Relaxed crystal structures

MoOCl2 (Immm), relaxed in r2SCAN+rVV10:
{"group": "Immm", "cell": {"a": 3.358, "b": 3.774, "c": 12.229}, "sites": [["Mo", "2a", 0, 0, 0], ["O", "2d", 0.5, 0, 0.5], ["Cl", "4j", 0.5, 0, 0.1458]]}

CaMoO3 (Pnma), relaxed in r2SCAN+rVV10:
{"group": "Pbnm", "cell": {"a": 5.429, "b": 5.649, "c": 7.656}, "sites": [["Ca", "4c", 0.9839, 0.0546, 0.25], ["Mo", "4b", 0.5, 0, 0], ["O", "4c", 0.0843, 0.478, 0.25], ["O", "8d", 0.6988, 0.2971, 0.0458]]}

MoSbO4 (Pna21), relaxed in r2SCAN+rVV10:
{"group": "Pna2_1", "cell": {"a": 5.425, "b": 4.865, "c": 11.849}, "sites": [["Sb", "4a", 0.9762, 0.0451, 0.003], ["Mo", "4a", 0.3668, 0.006, 0.2537], ["O", "4a", 0.3173, 0.1667, 0.1034], ["O", "4a", 0.1301, 0.7158, 0.2155], ["O", "4a", 0.0698, 0.2027, 0.3081], ["O", "4a", 0.3487, 0.8394, 0.4155]]}

MoO2F (P4/mbm), relaxed in r2SCAN+rVV10:
{"group": "P4/mbm", "cell": {"a": 5.287, "c": 4.024}, "sites": [["Mo", "2a", 0, 0, 0], ["O", "4g", 0.2217, 0.7217, 0], ["F", "2b", 0, 0, 0.5]]}

Ba3Mo2O7 (I4/mmm), relaxed in r2SCAN+rVV10:
{"group": "I4/mmm", "cell": {"a": 4.09, "c": 21.036}, "sites": [["Ba", "2b", 0, 0, 0.5], ["Ba", "4e", 0, 0, 0.3169], ["Mo", "4e", 0, 0, 0.0941], ["O", "2a", 0, 0, 0], ["O", "8g", 0, 0.5, 0.0944], ["O", "4e", 0, 0, 0.1891]]}

Sr3Mo2O7 (I4/mmm), relaxed in r2SCAN+rVV10:
{"group": "I4/mmm", "cell": {"a": 3.947, "c": 20.698}, "sites": [["Sr", "2b", 0, 0, 0.5], ["Sr", "4e", 0, 0, 0.3136], ["Mo", "4e", 0, 0, 0.0977], ["O", "2a", 0, 0, 0], ["O", "8g", 0, 0.5, 0.097], ["O", "4e", 0, 0, 0.1969]]}

Ba2MoO4 (I4/mmm), relaxed in r2SCAN+rVV10:
{"group": "I4/mmm", "cell": {"a": 4.013, "c": 13.484}, "sites": [["Ba", "4e", 0, 0, 0.3524], ["Mo", "2a", 0, 0, 0], ["O", "4c", 0, 0.5, 0], ["O", "4e", 0, 0, 0.1548]]}

Sr3Mo2O7 (I4/mmm), no spin, relaxed in r2SCAN+rVV10:
{"group": "I4/mmm", "cell": {"a": 3.957, "c": 20.404}, "sites": [["Sr", "2a", 0, 0, 0], ["Sr", "4e", 0, 0, 0.1853], ["Mo", "4e", 0, 0, 0.4037], ["O", "2b", 0, 0, 0.5], ["O", "4e", 0, 0, 0.3038], ["O", "8g", 0, 0.5, 0.0961]]}

MoOBr2 (Immm), relaxed in r2SCAN+rVV10:
{"group": "Immm", "cell": {"a": 3.571, "b": 3.783, "c": 13.089}, "sites": [["Mo", "2a", 0, 0, 0], ["O", "2d", 0.5, 0, 0.5], ["Br", "4j", 0.5, 0, 0.1445]]}

LiMoO3 (R3c), relaxed in vdW-DF3-opt2:
{"group": "R3c", "cell": {"a": 5.118, "c": 13.568}, "sites": [["Li", "6a", 0, 0, 0.283], ["Mo", "6a", 0, 0, -0.0004], ["O", "18b", 0.0558, 0.3372, 0.0794]]}

BaMoO3 (Pm-3m), relaxed in vdW-DF3-opt2:
{"group": "Pm-3m", "cell": {"a": 4.033}, "sites": [["Ba", "1b", 0.5, 0.5, 0.5], ["Mo", "1a", 0, 0, 0], ["O", "3d", 0.5, 0, 0]]}

CaMoO3 (Imma), relaxed in r2SCAN+rVV10:
{"group": "Imma", "cell": {"a": 5.503, "b": 7.787, "c": 5.535}, "sites": [["Ca", "4e", 0, 0.25, 0.5144], ["Mo", "4a", 0, 0, 0], ["O", "4e", 0, 0.25, 0.0968], ["O", "8g", 0.25, -0.0515, 0.25]]}

CaMoO3 (Pbcm), relaxed in vdW-DF3-opt2:
{"group": "Pbcm", "cell": {"a": 5.495, "b": 5.52, "c": 15.525}, "sites": [["Ca", "4c", 0.2473, 0.75, 0], ["Ca", "4d", 0.2586, 0.8017, 0.25], ["Mo", "8e", 0.2494, 0.2563, 0.125], ["O", "4c", 0.3261, 0.25, 0], ["O", "4d", 0.1686, 0.2398, 0.25], ["O", "8e", 0.5415, 0.0457, 0.1457], ["O", "8e", 0.9613, 0.4681, 0.1052]]}

CaMoO3 (Pbcm), relaxed in r2SCAN+rVV10:
{"group": "Pbcm", "cell": {"a": 5.523, "b": 5.574, "c": 15.347}, "sites": [["Ca", "4c", 0.2438, 0.75, 0], ["Ca", "4d", 0.2617, 0.807, 0.25], ["Mo", "8e", 0.2497, 0.2603, 0.1248], ["O", "4c", 0.3278, 0.25, 0], ["O", "4d", 0.1662, 0.2409, 0.25], ["O", "8e", 0.5458, 0.0531, 0.1471], ["O", "8e", 0.9586, 0.4677, 0.1039]]}

CaMoO3 (P21/m), relaxed in r2SCAN+rVV10:
{"group": "P2_1/m", "cell": {"a": 5.866, "b": 7.437, "c": 5.334, "beta": 106.21}, "sites": [["Ca", "2e", 0.3844, 0.25, 0.5271], ["Ca", "2e", 0.8671, 0.25, 0.4954], ["Mo", "4f", 0.224, 0.0014, 0.0008], ["O", "2e", 0.2024, 0.25, 0.8711], ["O", "2e", 0.7353, 0.25, 0.8815], ["O", "4f", 0.0761, 0.0615, 0.291], ["O", "4f", 0.5601, 0.0529, 0.2491]]}

CaMoO3 (P-1), relaxed in r2SCAN+rVV10:
{"group": "P-1", "cell": {"a": 5.78, "b": 6.155, "c": 6.207, "alpha": 51.69, "beta": 51.26, "gamma": 49.71}, "sites": [["Ca", "2i", 0.373, 0.3705, 0.3483], ["Mo", "2i", 0.2123, 0.1272, 0.1415], ["O", "2i", 0.5922, 0.978, 0.2098], ["O", "2i", 0.1807, 0.5524, 0.9873], ["O", "2i", 0.9436, 0.1937, 0.561]]}

CaMoO3 (Pnma), relaxed in vdW-DF3-opt2:
{"group": "Pbnm", "cell": {"a": 5.404, "b": 5.592, "c": 7.748}, "sites": [["Ca", "4c", 0.9879, 0.0533, 0.25], ["Mo", "4b", 0.5, 0, 0], ["O", "4c", 0.0827, 0.4787, 0.25], ["O", "8d", 0.7031, 0.2926, 0.0429]]}
